Relaxed structures from a DFT study of InMe3 adsorbed on α-cristobalite SiO2(101) with 4.9 Si-CH3 per nm²

They can include metastable forms and reference structures, such as a clean host or a free molecule. Learned potentials proposed many of the starting structures, and made any amorphous part.

A slab (C11H41InO56Si32), relaxed in r2SCAN+rVV10 with the first 40 atoms held:
141
Lattice="12.8567 0 0 -2.0524 12.6918 0 0 0 30" pbc="T T F"
H 7.08 2.814 5
H 3.353 5.987 5
H -0.375 9.16 5
H 8.755 12.333 5
H 1.73 0.184 5.474
H 10.859 3.357 5.474
H 7.132 6.53 5.474
H 3.405 9.703 5.474
O 5.86 1.102 6.332
O 2.133 4.275 6.332
O 11.262 7.448 6.332
O 7.535 10.621 6.332
Si 6.589 2.542 6.355
Si 2.862 5.715 6.355
Si -0.866 8.888 6.355
Si 8.264 12.061 6.355
Si 2.254 0.294 6.843
O 9.267 0.518 6.773
Si 11.383 3.467 6.843
O 5.539 3.691 6.773
Si 7.656 6.64 6.843
O 1.812 6.864 6.773
Si 3.929 9.813 6.843
O 10.941 10.037 6.773
O 0 2.816 6.898
O 9.129 5.989 6.898
O 5.402 9.162 6.898
O 1.675 12.335 6.898
Si 5.232 0.017 7.345
O 2.383 1.84 7.29
Si 1.505 3.19 7.345
O 11.512 5.013 7.29
Si 10.634 6.363 7.345
O 7.785 8.186 7.29
Si 6.907 9.536 7.345
O 4.058 11.358 7.29
O 7.806 2.577 7.414
O 4.078 5.75 7.414
O 0.351 8.923 7.414
O 9.48 12.096 7.414
Si 9.103 1.719 7.84
Si 5.375 4.893 7.841
Si 1.648 8.066 7.84
Si 10.777 11.239 7.847
O 10.407 2.672 7.866
O 6.681 5.845 7.865
O 2.954 9.018 7.865
O -0.773 12.19 7.865
O 5.278 0.638 8.839
O 1.539 3.817 8.838
O 10.699 6.963 8.842
O 6.945 10.153 8.841
O 8.89 1.11 9.315
O 5.16 4.301 9.323
O 1.431 7.467 9.318
O 10.569 10.666 9.343
Si 4.736 0.363 10.334
O 0.267 2.097 10.332
Si 1.006 3.535 10.335
Si 10.149 6.721 10.336
Si 6.415 9.893 10.342
O 1.927 11.627 10.337
O 9.365 5.314 10.399
O 5.669 8.463 10.383
O 9.138 7.927 10.689
O 10.998 0.595 10.832
Si 9.535 1.278 10.784
O 3.702 1.525 10.762
O 7.269 3.769 10.822
Si 5.807 4.452 10.793
O -0.035 4.686 10.786
O 3.549 6.945 10.813
Si 2.083 7.619 10.786
Si -1.654 10.806 10.822
O 5.384 11.058 10.766
O -0.19 10.129 10.863
O 9.697 2.836 11.186
O 5.962 6.002 11.235
O 2.23 9.172 11.219
Si 12.483 1.008 11.349
Si 1.318 10.51 11.343
O -1.512 12.351 11.294
O 5.94 0.389 11.416
O 2.219 3.564 11.407
Si 8.757 4.153 11.353
O 11.353 6.748 11.42
Si 5.032 7.332 11.355
O 7.636 9.938 11.406
O 8.558 0.546 11.839
O 4.835 3.699 11.837
O 1.117 6.864 11.832
Si 8.938 9.063 11.831
Si 3.539 2.723 11.85
Si -0.187 5.897 11.864
O 10.236 10.048 11.879
Si 5.216 12.251 11.858
C 12.395 1.681 13.061
H 11.632 2.462 13.089
C 8.681 4.641 13.13
C 4.926 7.9 13.109
C 1.286 11.117 13.083
H 4.07 8.57 13.221
H 0.483 11.85 13.195
H 7.825 5.295 13.308
H 0.48 2.123 13.391
H 7.867 7.559 13.413
H 5.815 8.438 13.439
H 2.215 11.608 13.377
H 9.576 5.164 13.467
C 8.698 8.264 13.468
C 3.365 2.091 13.569
C -0.346 5.305 13.599
C 5.059 11.616 13.578
H 2.556 1.369 13.67
H 8.553 3.749 13.749
H 11.681 4.614 13.741
H 9.592 7.702 13.741
H 4.285 10.854 13.673
H 12.104 0.912 13.778
H 4.773 7.048 13.775
H 1.096 10.297 13.778
H 4.29 1.599 13.879
H 0.572 4.794 13.899
H -1.038 8.763 13.924
H 6.009 11.176 13.893
H 8.543 11.51 13.882
H 3.175 2.912 14.265
H -0.49 6.158 14.266
H 8.49 8.982 14.26
H 4.828 12.429 14.269
C 8.822 11.53 14.938
C -1.113 9.015 14.984
In 10.923 11.016 15.186
H 8.626 12.53 15.327
H -0.121 8.96 15.433
H 11.096 8.281 15.465
H 8.183 10.824 15.472
H 1.105 0.879 15.663
H 0.406 12.419 15.716
C -0.639 12.575 15.981
H -0.72 12.536 17.071

A slab (C11H41InO56Si32), relaxed in r2SCAN+rVV10 with the first 40 atoms held:
141
Lattice="12.8567 0 0 -2.0524 12.6918 0 0 0 30" pbc="T T F"
H 7.08 2.814 5
H 3.353 5.987 5
H -0.375 9.16 5
H 8.755 12.333 5
H 1.73 0.184 5.474
H 10.859 3.357 5.474
H 7.132 6.53 5.474
H 3.405 9.703 5.474
O 5.86 1.102 6.332
O 2.133 4.275 6.332
O 11.262 7.448 6.332
O 7.535 10.621 6.332
Si 6.589 2.542 6.355
Si 2.862 5.715 6.355
Si -0.866 8.888 6.355
Si 8.264 12.061 6.355
Si 2.254 0.294 6.843
O 9.267 0.518 6.773
Si 11.383 3.467 6.843
O 5.539 3.691 6.773
Si 7.656 6.64 6.843
O 1.812 6.864 6.773
Si 3.929 9.813 6.843
O 10.941 10.037 6.773
O 0 2.816 6.898
O 9.129 5.989 6.898
O 5.402 9.162 6.898
O 1.675 12.335 6.898
Si 5.232 0.017 7.345
O 2.383 1.84 7.29
Si 1.505 3.19 7.345
O 11.512 5.013 7.29
Si 10.634 6.363 7.345
O 7.785 8.186 7.29
Si 6.907 9.536 7.345
O 4.058 11.358 7.29
O 7.806 2.577 7.414
O 4.078 5.75 7.414
O 0.351 8.923 7.414
O 9.48 12.096 7.414
Si 9.103 1.72 7.842
Si 5.376 4.893 7.841
Si 1.648 8.066 7.841
Si 10.778 11.239 7.841
O 10.408 2.672 7.865
O 6.681 5.846 7.865
O 2.954 9.018 7.865
O -0.774 12.192 7.865
O 5.277 0.647 8.837
O 1.547 3.798 8.843
O 10.681 6.975 8.844
O 6.946 10.146 8.844
O 8.891 1.119 9.321
O 5.164 4.295 9.322
O 1.433 7.475 9.324
O 10.568 10.638 9.321
Si 4.738 0.352 10.329
Si 1.009 3.525 10.339
Si 10.141 6.698 10.338
Si 6.415 9.873 10.342
O 1.946 11.609 10.309
O 0.251 2.101 10.369
O 9.391 5.27 10.357
O 5.667 8.444 10.377
O 10.997 0.582 10.83
Si 9.536 1.267 10.793
O 3.694 1.5 10.778
O 7.274 3.762 10.827
Si 5.809 4.438 10.794
O -0.022 4.696 10.754
O 3.542 6.936 10.824
Si 2.081 7.62 10.794
O 9.102 7.86 10.758
O -0.173 10.111 10.828
Si -1.638 10.786 10.79
O 5.381 11.035 10.769
O 9.691 2.817 11.229
O 5.955 5.988 11.239
O 2.235 9.168 11.243
O -1.496 12.335 11.232
Si 8.765 4.148 11.348
Si 1.322 10.512 11.33
O 5.943 0.376 11.411
Si 12.485 0.974 11.357
O 2.221 3.554 11.413
O 11.346 6.729 11.423
Si 5.03 7.32 11.358
O 7.633 9.912 11.41
O 8.559 0.52 11.838
O 4.84 3.675 11.832
Si -0.186 5.883 11.85
O 1.105 6.867 11.836
Si 8.946 9.058 11.844
O 10.255 10.018 11.833
Si 3.538 2.708 11.857
Si 5.214 12.233 11.855
C 1.264 11.169 13.049
C 12.409 1.539 13.111
C 8.693 4.729 13.097
C 4.935 7.891 13.111
H 0.469 11.913 13.12
H 11.547 2.194 13.25
H 7.901 5.473 13.207
H 4.083 8.563 13.232
H 2.198 11.649 13.344
H 0.443 2.091 13.415
H 9.627 5.184 13.429
H 5.829 8.426 13.433
C 3.368 2.103 13.588
H 11.733 4.466 13.64
C -0.343 5.221 13.56
C 8.782 8.414 13.56
C 5.051 11.598 13.576
H 2.541 1.405 13.714
H 7.912 7.771 13.689
H 4.263 10.851 13.673
H 12.295 0.684 13.781
H 8.464 3.895 13.764
H 4.783 7.041 13.78
H 9.661 7.814 13.812
H 1.046 10.377 13.766
H 4.286 1.595 13.893
H 0.602 4.761 13.858
H 5.992 11.136 13.884
H 1.243 7.994 14.202
H 11.007 10.903 14.173
H 3.211 2.945 14.265
H -0.558 6.015 14.278
H 8.716 9.232 14.281
H 4.837 12.414 14.269
C -1.627 10.83 15.24
C 1.096 8.185 15.268
H -0.854 11.561 15.479
H 1.8 8.961 15.574
In -0.954 8.809 15.654
H 1.321 7.266 15.811
H 10.324 11.066 15.801
H 10.47 6.47 15.937
C 10.56 7.36 16.562
H 9.565 7.777 16.717
H 10.964 7.043 17.526

The free adsorbate (C3H9In), relaxed in r2SCAN+rVV10:
13
C3H9In
In 0.005 0.001 0.008
C -2.085 0.428 -0.386
H -2.195 0.756 -1.422
H -2.452 1.229 0.256
H -2.707 -0.456 -0.247
C 0.758 -2.015 -0.261
H 0.094 -2.738 0.215
H 1.761 -2.132 0.147
H 0.79 -2.252 -1.327
C 1.332 1.589 0.656
H 0.964 2.568 0.35
H 1.396 1.578 1.747
H 2.339 1.445 0.264
